Relaxed structures: P-3m1 TiS2(0001) on P-4m2 AlGaAs2(001) [zincblende (100)]

10 cells of TiS2(0001) on 6 of AlGaAs2(001), with [1-100] along [110]; the film is strained by −0.6% and −4.4% in the plane and +2.5% along its normal. The learned potential PET-MAD placed the film on the substrate, for up to three pairs of terminations. DFT then relaxed up to 6 Å on each side of the interface, with the rest of the substrate held and the rest of the film rigid, and the same atoms of each slab alone.

The interface (24 Al, 48 As, 24 Ga, 80 S and 40 Ti atoms), relaxed in r2SCAN+rVV10:
216
Lattice="3.9959 3.9959 0 -11.9877 11.9877 0 0 0 57.6" pbc="T T F"
Ga 0 0 7.038
Ga -3.996 3.996 7.038
Ga -7.992 7.992 7.038
As -0.003 2.283 7.086
As 0 5.709 7.089
As -3.998 6.279 7.086
As -3.996 9.705 7.089
As -7.994 10.274 7.086
As -7.992 13.701 7.089
Al 1.997 1.995 8.581
Al -1.999 5.991 8.581
Al 1.997 5.991 8.583
Al -5.995 9.987 8.581
Al -1.999 9.986 8.583
Al -5.995 13.982 8.583
As -2.003 3.994 10.019
As 2.004 3.992 10.018
As -5.999 7.989 10.019
As -1.992 7.988 10.018
As -9.995 11.985 10.019
As -5.988 11.984 10.018
Ga 0 0 11.432
Ga -3.996 3.996 11.432
Ga 0 3.996 11.432
Ga -7.992 7.992 11.432
Ga -3.996 7.992 11.432
Ga -7.992 11.988 11.432
As 0 1.998 12.853
As -3.996 5.994 12.853
As 0 5.994 12.853
As -7.992 9.99 12.853
As -3.996 9.99 12.853
As -7.992 13.986 12.853
Al -1.998 1.998 14.268
Al 1.998 1.998 14.268
Al -5.994 5.994 14.268
Al -1.998 5.994 14.268
Al -9.99 9.99 14.268
Al -5.994 9.99 14.268
As -1.998 3.996 15.683
As 1.998 3.996 15.683
As -5.994 7.992 15.683
As -1.998 7.992 15.683
As -9.99 11.988 15.683
As -5.994 11.988 15.683
Ga 0 0 17.104
Ga -3.996 3.996 17.104
Ga 0 3.996 17.104
Ga -7.992 7.992 17.104
Ga -3.996 7.992 17.104
Ga -7.992 11.988 17.104
As 0 1.998 18.525
As -3.996 5.994 18.525
As 0 5.994 18.525
As -7.992 9.99 18.525
As -3.996 9.99 18.525
As -7.992 13.986 18.525
Al -1.998 1.998 19.94
Al 1.998 1.998 19.94
Al -5.994 5.994 19.94
Al -1.998 5.994 19.94
Al -9.99 9.99 19.94
Al -5.994 9.99 19.94
As -1.998 3.996 21.355
As 1.998 3.996 21.355
As -5.994 7.992 21.355
As -1.998 7.992 21.355
As -9.99 11.988 21.355
As -5.994 11.988 21.355
Ga 0 0.011 22.791
Ga 0.001 3.997 22.796
Ga -7.991 7.994 22.77
Ga -3.999 7.97 22.765
Ga 0 7.985 22.79
Ga -7.99 12.013 22.765
As -7.994 10.013 24.139
As -3.996 9.97 24.139
As 0.014 2.001 24.215
As -4.005 5.992 24.193
As -0.015 5.995 24.211
As -7.985 13.992 24.193
Al -2.001 2.002 25.637
Al -9.963 10.004 25.602
Al -5.994 9.992 25.552
Al -2.028 9.976 25.601
Al -2.024 6.019 25.654
Al -9.962 13.967 25.659
As -6.355 8.003 26.974
As -5.646 11.985 26.982
As -2.256 4.007 27.086
As 2.243 3.998 27.088
As -1.853 8.024 27.131
As -10.137 11.956 27.127
Ga -0.008 3.991 27.791
Ga -4.143 8.124 27.752
Ga -7.854 11.836 27.764
S -4.757 8.701 30.094
S -7.301 11.126 30.07
S -4.03 11.922 30.104
S -6.482 14.335 30.144
S -0.037 3.916 30.2
S 3.14 4.728 30.218
S -2.422 6.319 30.179
S 0.76 7.125 30.204
S -1.607 9.509 30.167
S -9.671 13.547 30.178
Ti -5.355 10.603 31.531
Ti -3.757 4.998 31.636
Ti -6.181 7.363 31.569
Ti -2.924 8.173 31.646
Ti -8.627 9.753 31.555
Ti -10.985 12.185 31.637
Ti -7.819 13.004 31.6
Ti -1.421 2.552 31.664
Ti 1.846 3.371 31.684
Ti -0.595 5.83 31.659
S -6.718 9.253 32.946
S -4.345 6.867 33.042
S -3.552 10.055 33.001
S -9.114 11.602 33.025
S -5.939 12.396 32.983
S 0.463 2.041 33.086
S -1.92 4.444 33.074
S 1.246 5.224 33.088
S -1.128 7.652 33.092
S -8.309 14.802 33.085
S -0.093 3.887 35.967
S 3.104 4.686 35.967
S -2.49 6.284 35.967
S 0.707 7.083 35.967
S -4.888 8.682 35.967
S -1.691 9.481 35.967
S -7.285 11.079 35.967
S -4.088 11.878 35.967
S -9.683 13.477 35.967
S -6.486 14.276 35.967
Ti -1.433 2.548 37.409
Ti 1.764 3.347 37.409
Ti -3.83 4.945 37.409
Ti -0.633 5.745 37.409
Ti -6.228 7.343 37.409
Ti -3.031 8.142 37.409
Ti -8.625 9.741 37.409
Ti -5.428 10.54 37.409
Ti -11.023 12.138 37.409
Ti -7.826 12.937 37.409
S 0.423 2.006 38.851
S -1.975 4.404 38.851
S 1.222 5.203 38.851
S -4.372 6.801 38.851
S -1.176 7.6 38.851
S -6.77 9.199 38.851
S -3.573 9.998 38.851
S -9.168 11.596 38.851
S -5.971 12.395 38.851
S -8.368 14.793 38.851
S -0.093 3.887 41.835
S 3.104 4.686 41.835
S -2.49 6.284 41.835
S 0.707 7.083 41.835
S -4.888 8.682 41.835
S -1.691 9.481 41.835
S -7.285 11.079 41.835
S -4.088 11.878 41.835
S -9.683 13.477 41.835
S -6.486 14.276 41.835
Ti -1.433 2.548 43.278
Ti 1.764 3.347 43.278
Ti -3.83 4.945 43.278
Ti -0.633 5.745 43.278
Ti -6.228 7.343 43.278
Ti -3.031 8.142 43.278
Ti -8.625 9.741 43.278
Ti -5.428 10.54 43.278
Ti -11.023 12.138 43.278
Ti -7.826 12.937 43.278
S 0.423 2.006 44.719
S -1.975 4.404 44.719
S 1.222 5.203 44.719
S -4.372 6.801 44.719
S -1.176 7.6 44.719
S -6.77 9.199 44.719
S -3.573 9.998 44.719
S -9.168 11.596 44.719
S -5.971 12.395 44.719
S -8.368 14.793 44.719
S -0.131 3.845 47.67
S 3.065 4.644 47.67
S -2.529 6.243 47.67
S 0.668 7.042 47.67
S -4.927 8.64 47.67
S -1.73 9.439 47.67
S -7.324 11.038 47.67
S -4.127 11.837 47.67
S -9.722 13.435 47.67
S -6.525 14.234 47.67
Ti -1.475 2.5 49.107
Ti 1.722 3.299 49.107
Ti -3.873 4.897 49.107
Ti -0.676 5.696 49.107
Ti -6.27 7.295 49.107
Ti -3.073 8.094 49.107
Ti -8.668 9.692 49.107
Ti -5.471 10.491 49.107
Ti -11.065 12.09 49.107
Ti -7.868 12.889 49.107
S 0.381 1.961 50.554
S -2.016 4.359 50.554
S 1.18 5.158 50.554
S -4.414 6.756 50.554
S -1.217 7.555 50.554
S -6.812 9.154 50.554
S -3.615 9.953 50.554
S -9.209 11.551 50.554
S -6.012 12.351 50.554
S -8.41 14.748 50.554

The strained slab of P-3m1 TiS2(0001) alone (80 S and 40 Ti atoms), relaxed in r2SCAN+rVV10:
120
Lattice="3.9959 3.9959 0 -11.9877 11.9877 0 0 0 33.6" pbc="T T F"
S -0.061 3.924 6.595
S 3.136 4.723 6.595
S -2.459 6.322 6.596
S 0.738 7.121 6.596
S -4.856 8.719 6.596
S -1.66 9.518 6.596
S -7.254 11.117 6.595
S -4.057 11.916 6.596
S -9.651 13.514 6.595
S -6.454 14.313 6.595
Ti -1.403 2.581 8.037
Ti 1.794 3.38 8.037
Ti -3.801 4.979 8.036
Ti -0.604 5.777 8.038
Ti -6.198 7.377 8.038
Ti -3.001 8.175 8.04
Ti -8.596 9.774 8.037
Ti -5.399 10.572 8.038
Ti -10.993 12.171 8.037
Ti -7.796 12.97 8.037
S 0.451 2.039 9.474
S -1.947 4.436 9.475
S 1.25 5.236 9.474
S -4.344 6.833 9.476
S -1.147 7.633 9.475
S -6.742 9.232 9.475
S -3.545 10.031 9.476
S -9.139 11.629 9.474
S -5.942 12.429 9.475
S -8.34 14.826 9.474
S -0.101 3.892 12.425
S 3.096 4.691 12.425
S -2.499 6.29 12.425
S 0.698 7.089 12.425
S -4.896 8.687 12.425
S -1.699 9.486 12.425
S -7.294 11.085 12.425
S -4.097 11.884 12.425
S -9.691 13.482 12.425
S -6.494 14.281 12.425
Ti -1.441 2.553 13.868
Ti 1.756 3.353 13.868
Ti -3.839 4.951 13.868
Ti -0.642 5.75 13.868
Ti -6.236 7.348 13.868
Ti -3.039 8.148 13.868
Ti -8.634 9.746 13.868
Ti -5.437 10.545 13.868
Ti -11.031 12.143 13.868
Ti -7.834 12.943 13.868
S 0.414 2.011 15.31
S -1.983 4.409 15.31
S 1.213 5.208 15.31
S -4.381 6.806 15.31
S -1.184 7.606 15.31
S -6.778 9.204 15.31
S -3.582 10.003 15.31
S -9.176 11.602 15.31
S -5.979 12.401 15.31
S -8.377 14.798 15.31
S -0.101 3.892 18.294
S 3.096 4.691 18.294
S -2.499 6.29 18.294
S 0.698 7.089 18.294
S -4.896 8.687 18.294
S -1.699 9.486 18.294
S -7.294 11.085 18.294
S -4.097 11.884 18.294
S -9.691 13.482 18.294
S -6.494 14.281 18.294
Ti -1.441 2.553 19.736
Ti 1.756 3.353 19.736
Ti -3.839 4.951 19.736
Ti -0.642 5.75 19.736
Ti -6.236 7.348 19.736
Ti -3.039 8.148 19.736
Ti -8.634 9.746 19.736
Ti -5.437 10.545 19.736
Ti -11.031 12.143 19.736
Ti -7.834 12.943 19.736
S 0.414 2.011 21.178
S -1.983 4.409 21.178
S 1.213 5.208 21.178
S -4.381 6.806 21.178
S -1.184 7.606 21.178
S -6.778 9.204 21.178
S -3.582 10.003 21.178
S -9.176 11.602 21.178
S -5.979 12.401 21.178
S -8.377 14.798 21.178
S -0.14 3.851 24.129
S 3.057 4.65 24.129
S -2.538 6.248 24.129
S 0.659 7.047 24.129
S -4.935 8.646 24.129
S -1.738 9.445 24.129
S -7.333 11.043 24.129
S -4.136 11.842 24.129
S -9.73 13.441 24.129
S -6.533 14.24 24.129
Ti -1.484 2.505 25.566
Ti 1.713 3.304 25.566
Ti -3.881 4.903 25.566
Ti -0.684 5.702 25.566
Ti -6.279 7.3 25.566
Ti -3.082 8.099 25.566
Ti -8.676 9.698 25.566
Ti -5.479 10.497 25.566
Ti -11.074 12.095 25.566
Ti -7.877 12.895 25.566
S 0.372 1.967 27.013
S -2.025 4.364 27.013
S 1.172 5.163 27.013
S -4.423 6.762 27.013
S -1.226 7.561 27.013
S -6.82 9.159 27.013
S -3.623 9.959 27.013
S -9.218 11.557 27.013
S -6.021 12.356 27.013
S -8.418 14.754 27.013
